Relaxed structures: I-42d ZnSnAs2(110) on C2/m MgMoO4(110)

2 cells of ZnSnAs2(110) on 2 of MgMoO4(110), with [1-11] along [001]; the film is strained by +1.5% and −4.1% in the plane and +1.6% along its normal. The learned potential PET-MAD placed the film on the substrate, for up to three pairs of terminations. DFT then relaxed up to 6 Å on each side of the interface, with the rest of the substrate held and the rest of the film rigid, and the same atoms of each slab alone.

The interface (44 As, 24 Mg, 24 Mo, 96 O, 22 Sn and 22 Zn atoms), relaxed in r2SCAN+rVV10:
232
Lattice="1.5586 6.8432 0 -13.7734 0 0 0 0 56" pbc="T T F"
O -8.261 4.83 6.825
O -1.375 4.83 6.825
O -8.611 0.81 7.056
O -1.724 0.81 7.056
O -6.587 2.544 7.081
O 0.299 2.544 7.081
O -11.443 0.213 7.318
O -4.556 0.213 7.318
Mg -8.633 2.883 7.285
Mg -1.746 2.883 7.285
O -10.639 3.111 7.256
O -3.753 3.111 7.256
O -12.357 5.367 7.261
O -5.47 5.367 7.261
Mg -13.455 0.488 7.453
Mg -6.568 0.488 7.453
Mo -8.282 6.407 7.606
Mo -1.395 6.407 7.606
Mo -12.217 3.679 7.757
Mo -5.33 3.679 7.757
O -8.772 3.067 9.255
O -1.885 3.067 9.255
O -7.988 6.157 9.314
O -1.101 6.157 9.314
O -13.155 0.652 9.411
O -6.268 0.652 9.411
O -12.422 3.63 9.49
O -5.536 3.63 9.49
Mo -9.012 2.995 10.973
Mo -2.126 2.995 10.973
Mo -12.897 0.252 11.081
Mo -6.01 0.252 11.081
Mg -7.749 6.198 11.349
Mg -0.863 6.198 11.349
O -9.775 6.378 11.325
O -2.888 6.378 11.325
O -10.59 3.532 11.436
O -3.703 3.532 11.436
O -5.69 5.842 11.441
O 1.197 5.842 11.441
O -8.863 1.319 11.457
O -1.976 1.319 11.457
Mg -12.572 3.787 11.523
Mg -5.685 3.787 11.523
O -7.788 4.106 11.778
O -0.901 4.106 11.778
O -12.881 1.812 11.979
O -5.995 1.812 11.979
O -7.569 6.262 13.454
O -0.682 6.262 13.454
O -12.662 3.969 13.655
O -5.776 3.969 13.655
Mg -7.879 4.287 13.91
Mg -0.992 4.287 13.91
O -7.87 2.239 14.02
O -0.983 2.239 14.02
O -10.666 1.673 14.142
O -3.779 1.673 14.142
Mg -12.694 1.882 14.063
Mg -5.808 1.882 14.063
O -9.87 4.514 14.117
O -2.984 4.514 14.117
O -11.593 6.76 14.054
O -4.707 6.76 14.054
Mo -9.094 0.965 14.385
Mo -2.208 0.965 14.385
Mo -11.466 5.067 14.525
Mo -4.579 5.067 14.525
O -7.916 4.522 15.911
O -1.029 4.522 15.911
O -8.836 0.556 16.058
O -1.949 0.556 16.058
O -12.446 2.078 16.079
O -5.559 2.078 16.079
O -11.808 4.955 16.225
O -4.921 4.955 16.225
Mo -8.258 4.41 17.611
Mo -1.371 4.41 17.611
Mo -12.188 1.669 17.751
Mo -5.301 1.669 17.751
O -10.616 0.961 17.994
O -3.729 0.961 17.994
O -9.853 4.963 18.02
O -2.967 4.963 18.02
O -13.412 0.395 18.117
O -6.526 0.395 18.117
Mg -8.588 0.752 18.073
Mg -1.701 0.752 18.073
O -8.13 2.718 18.082
O -1.243 2.718 18.082
Mg -11.845 5.19 18.226
Mg -4.958 5.19 18.226
O -7.061 5.509 18.481
O -0.174 5.509 18.481
O -12.154 3.215 18.682
O -5.268 3.215 18.682
O -8.401 0.822 20.157
O -1.514 0.822 20.157
O -11.936 5.372 20.358
O -5.049 5.372 20.358
O -12.399 1.3 20.568
Mg -7.14 5.697 20.643
Mg -0.259 5.672 20.629
O -9.115 5.918 20.625
O -9.933 3.146 20.693
Mg -11.969 3.258 20.741
O -7.125 3.647 20.73
O -0.272 3.602 20.721
O -5.551 1.316 20.794
Mg -5.085 3.284 20.804
O -2.257 5.934 20.831
O -3.07 3.055 20.935
Mo -8.399 2.404 21.012
Mo -1.491 2.345 21.122
Mo -10.677 6.485 21.1
Mo -3.853 6.467 21.242
O -0.254 5.723 22.635
O -8.252 2.011 22.696
O -11.644 3.023 22.74
O -7.369 5.948 22.662
O -1.194 1.926 22.787
O -10.882 6.455 22.82
O -4.903 3.552 22.901
O -4.179 6.345 22.946
Mo -0.575 5.732 24.349
Mo -7.499 5.793 24.39
Mo -11.422 2.988 24.467
Mg -7.847 2.14 24.621
Mo -4.653 3.139 24.572
O -3.076 2.44 24.729
O -7.192 4.064 24.692
O -2.163 6.373 24.712
Mg -1.008 2.115 24.823
Mg -11.095 6.583 24.764
O -9.81 2.443 24.914
O -0.564 4.073 24.939
O -9.099 6.282 24.91
Mg -4.157 6.602 24.949
O -7.781 0.09 25.011
O -5.801 1.821 24.996
O -11.577 4.654 24.983
O -0.921 0.042 25.06
O -12.658 1.783 25.093
O -4.559 4.6 25.705
As -4.913 0.044 27.742
As -1.291 1.764 27.718
As -7.49 5.2 27.691
As -11.07 3.483 27.838
Sn -4.966 4.848 27.945
Sn -12.63 1.488 28.364
Zn -8.695 3.268 28.43
Zn -0.989 6.667 28.368
As -8.138 1.495 29.947
Zn -1.717 2.818 29.907
Zn -7.773 6.164 29.904
Sn -5.552 1.194 29.982
As -4.11 3.369 29.98
As -0.477 4.957 29.975
Sn -11.674 4.616 30.087
As -10.172 6.746 30.178
As -1.087 1.644 31.991
As -7.165 5.037 32.005
Sn -8.59 2.853 32.125
Zn -4.748 4.571 32.069
Sn -0.955 6.303 32.145
Zn -12.456 1.189 32.154
As -11.163 3.259 32.245
As -3.523 6.702 32.188
As -4.289 3.26 34.117
As -10.396 6.681 34.117
Zn -5.541 1.156 34.213
Sn -1.712 2.865 34.212
Zn -11.648 4.577 34.213
Sn -7.819 6.287 34.212
As -7.941 1.618 34.308
As -0.275 5.039 34.308
As -10.998 3.331 36.22
As -3.332 6.753 36.22
Sn -12.431 1.155 36.317
Zn -8.597 2.865 36.311
Sn -4.765 4.577 36.317
Zn -0.931 6.287 36.311
As -1.234 1.546 36.409
As -7.342 4.967 36.409
As -8.122 1.549 38.321
As -0.456 4.971 38.321
Sn -5.545 1.155 38.416
Zn -1.708 2.867 38.416
Sn -11.652 4.576 38.416
Zn -7.815 6.288 38.416
As -4.108 3.328 38.511
As -10.215 6.75 38.511
As -1.057 1.62 40.423
As -7.165 5.042 40.423
Zn -12.43 1.154 40.514
Sn -8.598 2.866 40.521
Zn -4.764 4.576 40.514
Sn -0.932 6.287 40.521
As -11.175 3.256 40.612
As -3.509 6.678 40.612
As -4.289 3.26 42.524
As -10.396 6.681 42.524
Zn -5.541 1.156 42.619
Sn -1.712 2.865 42.619
Zn -11.648 4.577 42.619
Sn -7.819 6.287 42.619
As -7.941 1.618 42.714
As -0.275 5.039 42.714
As -10.997 3.353 44.614
As -3.331 6.775 44.614
Sn -12.426 1.17 44.709
Zn -8.601 2.873 44.692
Sn -4.76 4.591 44.709
Zn -0.935 6.294 44.692
As -1.236 1.558 44.838
As -7.344 4.979 44.838
As -8.145 1.509 46.694
As -0.479 4.931 46.694
Sn -5.557 1.178 46.834
Sn -11.664 4.6 46.834
As -4.088 3.338 46.887
As -10.195 6.76 46.887
Zn -1.677 2.784 46.968
Zn -7.784 6.205 46.968
Zn -12.661 1.502 48.472
Sn -8.68 3.267 48.514
Zn -4.995 4.924 48.472
Sn -1.014 6.689 48.514
As -5.1 0.01 49.13
As -11.208 3.432 49.13
As -1.173 1.833 49.198
As -7.28 5.255 49.198

The strained slab of I-42d ZnSnAs2(110) alone (44 As, 22 Sn and 22 Zn atoms), relaxed in r2SCAN+rVV10:
88
Lattice="1.5586 6.8432 0 -13.7734 0 0 0 0 35.84" pbc="T T F"
As -1.319 1.78 7.123
As -7.423 5.197 7.128
As -4.987 0.084 7.205
As -11.101 3.502 7.206
Sn -12.675 1.51 7.824
Sn -5.003 4.935 7.826
Zn -8.724 3.304 7.893
Zn -1.054 6.727 7.892
Zn -1.649 2.789 9.37
As -0.474 4.971 9.45
Zn -7.758 6.211 9.372
Sn -5.553 1.201 9.499
As -8.14 1.553 9.451
Sn -11.661 4.624 9.499
As -4.055 3.344 9.63
As -10.164 6.767 9.632
As -1.074 1.641 11.497
As -7.178 5.062 11.499
Zn -12.434 1.188 11.644
Sn -8.608 2.875 11.64
Zn -4.766 4.608 11.642
Sn -0.938 6.294 11.639
As -11.18 3.293 11.704
As -3.511 6.714 11.705
As -4.286 3.267 13.624
As -10.393 6.689 13.624
Zn -5.538 1.163 13.719
Sn -1.709 2.873 13.719
Zn -11.646 4.585 13.719
Sn -7.817 6.295 13.719
As -7.938 1.625 13.814
As -0.272 5.047 13.814
As -10.995 3.339 15.726
As -3.329 6.761 15.726
Sn -12.429 1.163 15.824
Zn -8.595 2.873 15.818
Sn -4.763 4.584 15.824
Zn -0.928 6.294 15.818
As -1.232 1.553 15.916
As -7.339 4.975 15.916
As -8.119 1.557 17.827
As -0.453 4.978 17.827
Sn -5.542 1.162 17.922
Zn -1.705 2.874 17.922
Sn -11.65 4.584 17.922
Zn -7.812 6.296 17.922
As -4.105 3.336 18.017
As -10.213 6.758 18.017
As -1.055 1.628 19.93
As -7.162 5.05 19.93
Zn -12.428 1.162 20.021
Sn -8.596 2.874 20.027
Zn -4.762 4.584 20.021
Sn -0.93 6.295 20.027
As -11.172 3.264 20.119
As -3.506 6.686 20.119
As -4.286 3.267 22.031
As -10.393 6.689 22.031
Zn -5.538 1.163 22.126
Sn -1.709 2.873 22.125
Zn -11.646 4.585 22.126
Sn -7.817 6.295 22.125
As -7.938 1.625 22.221
As -0.272 5.047 22.221
As -10.994 3.361 24.121
As -3.328 6.782 24.121
Sn -12.423 1.177 24.216
Zn -8.598 2.881 24.199
Sn -4.757 4.599 24.216
Zn -0.932 6.302 24.199
As -1.234 1.565 24.345
As -7.341 4.987 24.345
As -8.143 1.517 26.201
As -0.477 4.938 26.201
Sn -5.554 1.186 26.341
Sn -11.662 4.607 26.341
As -4.085 3.346 26.393
As -10.192 6.768 26.393
Zn -1.674 2.791 26.475
Zn -7.782 6.213 26.475
Zn -12.658 1.51 27.979
Sn -8.677 3.275 28.021
Zn -4.992 4.931 27.979
Sn -1.011 6.697 28.021
As -5.098 0.018 28.637
As -11.205 3.439 28.637
As -1.17 1.841 28.704
As -7.278 5.262 28.704
